Relaxed structures: Pnma CoB(001) on Imma Zn2SnO4(011) [spinel (111)]

4 cells of CoB(001) on 2 of Zn2SnO4(011), with [1-10] along [100]; the film is strained by +2.9% and −0.1% in the plane and −0.8% along its normal. The learned potential PET-MAD placed the film on the substrate, for up to three pairs of terminations. DFT then relaxed up to 6 Å on each side of the interface, with the rest of the substrate held and the rest of the film rigid, and the same atoms of each slab alone.

The interface (48 B, 48 Co, 80 O, 20 Sn and 40 Zn atoms), relaxed in r2SCAN+rVV10:
236
Lattice="5.9844 0 0 0 10.6713 0 0 0 50.4" pbc="T T F"
O 5.638 3.156 6.946
O 2.613 8.488 6.966
O 2.659 1.161 7.093
O 5.6 6.487 7.083
Zn 1.146 7.531 7.716
Zn 4.21 2.187 7.793
Zn 1.227 2.18 8.114
Zn 4.189 7.495 8.129
Sn 5.777 4.772 8.152
Sn 2.795 10.119 8.152
O 4.338 0.532 9.193
O 2.949 3.024 9.209
O 1.332 5.837 9.177
O 0.009 8.357 9.212
O 1.465 0.47 9.391
O 0.108 3.233 9.422
O 4.453 5.805 9.395
O 3.205 8.623 9.432
Zn 2.838 4.819 10.059
Zn 5.829 10.152 10.053
Sn 2.984 1.45 10.536
Sn 0.001 6.785 10.529
Zn 5.981 3.354 11.305
Zn 2.993 8.69 11.311
O 1.613 2.323 11.873
O 4.37 2.333 11.856
O 0.008 5.227 11.87
O 1.383 7.667 11.853
O 4.613 7.655 11.872
O 2.994 10.564 11.874
O 2.97 4.962 12.017
O 5.96 10.295 12.014
Zn 1.496 0.585 13.121
Zn 4.488 0.585 13.121
Sn 2.992 3.253 13.121
Zn 1.496 5.92 13.121
Zn 4.488 5.92 13.121
Sn 0 8.588 13.121
O 2.992 1.537 14.226
O 0 6.873 14.226
O 0 1.331 14.374
O 1.593 4.168 14.383
O 4.391 4.168 14.383
O 2.992 6.667 14.374
O 1.399 9.504 14.383
O 4.585 9.504 14.383
Zn 0 3.172 15.1
Zn 2.992 8.508 15.1
Sn 2.992 5.075 15.651
Sn 0 10.41 15.651
Zn 2.992 1.641 16.202
Zn 0 6.977 16.202
O 1.399 0.645 16.919
O 4.585 0.645 16.919
O 2.992 3.482 16.928
O 1.593 5.981 16.919
O 4.391 5.981 16.919
O 0 8.818 16.928
O 0 3.276 17.076
O 2.992 8.612 17.076
Sn 0 1.561 18.181
Zn 1.496 4.229 18.181
Zn 4.488 4.229 18.181
Sn 2.992 6.897 18.181
Zn 1.496 9.565 18.181
Zn 4.488 9.565 18.181
O 2.992 5.181 19.286
O 0 10.517 19.286
O 1.399 2.477 19.443
O 4.585 2.477 19.443
O 0 4.975 19.435
O 1.593 7.812 19.443
O 4.391 7.812 19.443
O 2.992 10.311 19.435
Zn 2.992 1.48 20.16
Zn 0 6.816 20.16
Sn 0 3.383 20.711
Sn 2.992 8.719 20.711
Zn 2.992 5.286 21.262
Zn 0 10.621 21.262
O 0 1.791 21.988
O 1.399 4.289 21.98
O 4.585 4.289 21.98
O 2.992 7.126 21.988
O 1.593 9.625 21.98
O 4.391 9.625 21.98
O 2.992 1.585 22.136
O 0 6.921 22.136
Zn 1.496 2.537 23.242
Zn 4.488 2.537 23.242
Sn 0 5.205 23.242
Zn 1.496 7.873 23.242
Zn 4.488 7.873 23.242
Sn 2.992 10.541 23.242
O 0 3.49 24.347
O 2.992 8.825 24.347
O 1.593 0.785 24.503
O 4.391 0.785 24.503
O 2.992 3.284 24.495
O 1.399 6.121 24.503
O 4.585 6.121 24.503
O 0 8.619 24.495
Zn 2.992 5.125 25.221
Zn 0 10.46 25.221
Sn 2.992 1.692 25.772
Sn 0 7.027 25.772
Zn 0 3.594 26.323
Zn 2.992 8.93 26.323
O 4.4 2.592 27.021
O 1.408 7.928 27.021
O 2.989 0.099 27.052
O 1.602 2.602 27.054
O 5.981 5.434 27.052
O 4.595 7.938 27.054
O 2.997 5.229 27.179
O 0.004 10.565 27.179
Zn 1.502 0.845 28.319
Zn 4.457 0.801 28.293
Sn 3.033 3.539 28.289
Zn 1.465 6.136 28.293
Zn 4.494 6.181 28.319
Sn 0.04 8.875 28.29
O 3.01 1.846 29.396
O 0.018 7.182 29.396
O 5.912 1.491 29.484
O 4.451 4.42 29.538
O 2.919 6.827 29.483
O 1.459 9.756 29.538
O 1.628 4.398 29.602
O 4.62 9.734 29.602
Zn 0.049 3.342 30.021
Zn 3.042 8.678 30.02
Sn 5.977 0.059 30.955
Sn 2.985 5.395 30.955
Zn 3.111 2.231 31.326
Zn 0.119 7.566 31.326
O 1.195 1.922 31.652
O 4.187 7.257 31.652
O 4.378 0.949 32.067
O 1.387 6.285 32.067
B 1.056 1.721 33.017
B 4.049 7.057 33.017
Co 3.678 4.602 33.146
Co 0.686 9.938 33.146
Co 4.965 2.388 33.202
Co 1.973 7.724 33.202
B 5.546 4.3 33.251
B 2.554 9.636 33.251
Co 1.195 5.283 33.849
Co 4.187 10.619 33.849
B 2.103 0.491 33.972
B 0.64 3.206 34.017
B 5.095 5.826 33.972
B 3.632 8.542 34.017
Co 2.578 2.571 34.055
Co 5.571 7.907 34.055
Co 0.358 1.192 34.923
Co 3.35 6.528 34.923
B 4.309 1.799 35
B 2.824 4.47 34.977
B 1.317 7.135 35
B 5.816 9.805 34.977
Co 4.801 3.832 35.108
Co 1.808 9.167 35.108
B 4.758 0.283 35.918
Co 2.728 0.823 35.91
Co 1.215 3.572 35.922
B 1.765 5.619 35.918
Co 5.72 6.159 35.91
Co 4.207 8.908 35.922
B 3.211 2.917 35.979
B 0.219 8.252 35.979
B 1.021 1.617 36.887
Co 4.98 2.152 36.914
B 5.503 4.284 36.93
Co 3.462 4.868 36.901
B 4.013 6.952 36.887
Co 1.988 7.487 36.914
B 2.51 9.62 36.93
Co 0.47 10.203 36.901
B 2.061 0.456 37.858
Co 2.602 2.552 37.858
B 0.565 3.124 37.858
Co 1.105 5.22 37.858
B 5.053 5.792 37.858
Co 5.594 7.887 37.858
B 3.557 8.46 37.858
Co 4.098 10.555 37.858
Co 0.357 1.218 38.822
B 4.305 1.791 38.824
Co 4.845 3.886 38.822
B 2.809 4.459 38.824
Co 3.349 6.554 38.822
B 1.313 7.127 38.824
Co 1.853 9.222 38.822
B 5.802 9.795 38.824
Co 2.723 0.852 39.741
Co 1.227 3.52 39.741
Co 5.715 6.187 39.741
Co 4.219 8.855 39.741
B 4.755 0.283 39.768
B 3.259 2.951 39.768
B 1.763 5.619 39.768
B 0.267 8.287 39.768
B 0.985 1.594 40.725
Co 4.977 2.195 40.743
B 5.474 4.262 40.725
Co 3.481 4.862 40.743
B 3.978 6.93 40.725
Co 1.985 7.53 40.743
B 2.482 9.598 40.725
Co 0.489 10.198 40.743
Co 2.548 2.522 41.609
Co 1.052 5.19 41.609
Co 5.54 7.858 41.609
Co 4.044 10.526 41.609
B 2.091 0.471 41.684
B 0.595 3.138 41.684
B 5.083 5.806 41.684
B 3.587 8.474 41.684
Co 0.372 1.223 42.644
Co 4.86 3.891 42.644
Co 3.364 6.559 42.644
Co 1.868 9.227 42.644
B 4.47 1.897 42.861
B 2.974 4.565 42.861
B 1.478 7.233 42.861
B 5.966 9.901 42.861
B 4.715 0.27 43.46
Co 2.869 0.961 43.471
B 3.219 2.938 43.46
Co 1.373 3.629 43.471
B 1.723 5.605 43.46
Co 5.861 6.297 43.471
B 0.227 8.273 43.46
Co 4.365 8.965 43.471

The slab of Imma Zn2SnO4(011) [spinel (111)] alone (80 O, 20 Sn and 40 Zn atoms), relaxed in r2SCAN+rVV10:
140
Lattice="5.9844 0 0 0 10.6713 0 0 0 38.4" pbc="T T F"
O 5.638 3.156 6.633
O 2.613 8.488 6.653
O 2.659 1.161 6.78
O 5.6 6.487 6.771
Zn 1.146 7.531 7.403
Zn 4.21 2.187 7.481
Zn 1.227 2.18 7.801
Sn 5.777 4.772 7.839
Zn 4.189 7.495 7.816
Sn 2.795 10.119 7.84
O 4.338 0.532 8.88
O 2.949 3.024 8.897
O 1.332 5.837 8.864
O 0.009 8.357 8.899
O 1.465 0.47 9.078
O 0.108 3.233 9.11
O 4.453 5.805 9.083
O 3.205 8.623 9.12
Zn 2.838 4.819 9.747
Zn 5.829 10.152 9.74
Sn 2.984 1.45 10.223
Sn 0.001 6.785 10.216
Zn 5.981 3.354 10.992
Zn 2.993 8.69 10.998
O 4.37 2.333 11.543
O 1.383 7.667 11.541
O 1.613 2.323 11.56
O 0.008 5.227 11.557
O 4.613 7.655 11.559
O 2.994 10.564 11.562
O 2.97 4.962 11.704
O 5.96 10.295 11.701
Zn 1.496 0.585 12.808
Zn 4.488 0.585 12.808
Sn 2.992 3.253 12.808
Zn 1.496 5.92 12.808
Zn 4.488 5.92 12.808
Sn 0 8.588 12.808
O 2.992 1.537 13.914
O 0 6.873 13.914
O 0 1.331 14.062
O 1.593 4.168 14.07
O 4.391 4.168 14.07
O 2.992 6.667 14.062
O 1.399 9.504 14.07
O 4.585 9.504 14.07
Zn 0 3.172 14.787
Zn 2.992 8.508 14.787
Sn 2.992 5.075 15.338
Sn 0 10.41 15.338
Zn 2.992 1.641 15.889
Zn 0 6.977 15.889
O 1.399 0.645 16.607
O 4.585 0.645 16.607
O 2.992 3.482 16.615
O 1.593 5.981 16.607
O 4.391 5.981 16.607
O 0 8.818 16.615
O 0 3.276 16.763
O 2.992 8.612 16.763
Sn 0 1.561 17.869
Zn 1.496 4.229 17.869
Zn 4.488 4.229 17.869
Sn 2.992 6.897 17.869
Zn 1.496 9.565 17.869
Zn 4.488 9.565 17.869
O 2.992 5.181 18.974
O 0 10.517 18.974
O 1.399 2.477 19.13
O 4.585 2.477 19.13
O 0 4.975 19.122
O 1.593 7.812 19.13
O 4.391 7.812 19.13
O 2.992 10.311 19.122
Zn 2.992 1.48 19.848
Zn 0 6.816 19.848
Sn 0 3.383 20.399
Sn 2.992 8.719 20.399
Zn 2.992 5.286 20.95
Zn 0 10.621 20.95
O 0 1.791 21.675
O 1.399 4.289 21.667
O 4.585 4.289 21.667
O 2.992 7.126 21.675
O 1.593 9.625 21.667
O 4.391 9.625 21.667
O 2.992 1.585 21.824
O 0 6.921 21.824
Zn 1.496 2.537 22.929
Zn 4.488 2.537 22.929
Sn 0 5.205 22.929
Zn 1.496 7.873 22.929
Zn 4.488 7.873 22.929
Sn 2.992 10.541 22.929
O 0 3.49 24.034
O 2.992 8.825 24.034
O 1.593 0.785 24.191
O 4.391 0.785 24.191
O 2.992 3.284 24.183
O 1.399 6.121 24.191
O 4.585 6.121 24.191
O 0 8.619 24.183
Zn 2.992 5.125 24.908
Zn 0 10.46 24.908
Sn 2.992 1.692 25.459
Sn 0 7.027 25.459
Zn 0 3.594 26.01
Zn 2.992 8.93 26.01
O 3.052 0.075 26.708
O 1.568 2.57 26.695
O 4.354 2.631 26.692
O 0.027 5.425 26.705
O 1.399 7.936 26.75
O 4.597 7.928 26.779
O 2.92 5.194 26.883
O 5.975 10.493 26.915
Zn 1.58 0.745 27.911
Zn 4.646 0.99 27.892
Zn 4.538 6.067 27.913
Sn 2.86 3.48 28.035
Zn 1.578 6.2 27.973
Sn 0 8.808 28.092
O 3.08 1.692 28.987
O 0.196 1.696 29.053
O 4.354 4.356 29.064
O 0.097 7.026 29.086
O 3.178 6.939 29.2
O 1.435 9.736 29.239
O 1.682 4.377 29.523
Zn 3.047 8.789 29.618
O 4.756 9.753 29.57
Zn 5.672 3.362 30.182
Sn 0.174 0.365 30.561
Sn 3.263 5.413 30.589
Zn 3.166 1.297 30.926
Zn 0.402 6.196 30.869
O 4.925 1.72 31.381
O 5.027 4.998 31.423
O 1.745 0.422 31.685
O 2.021 6.302 31.768
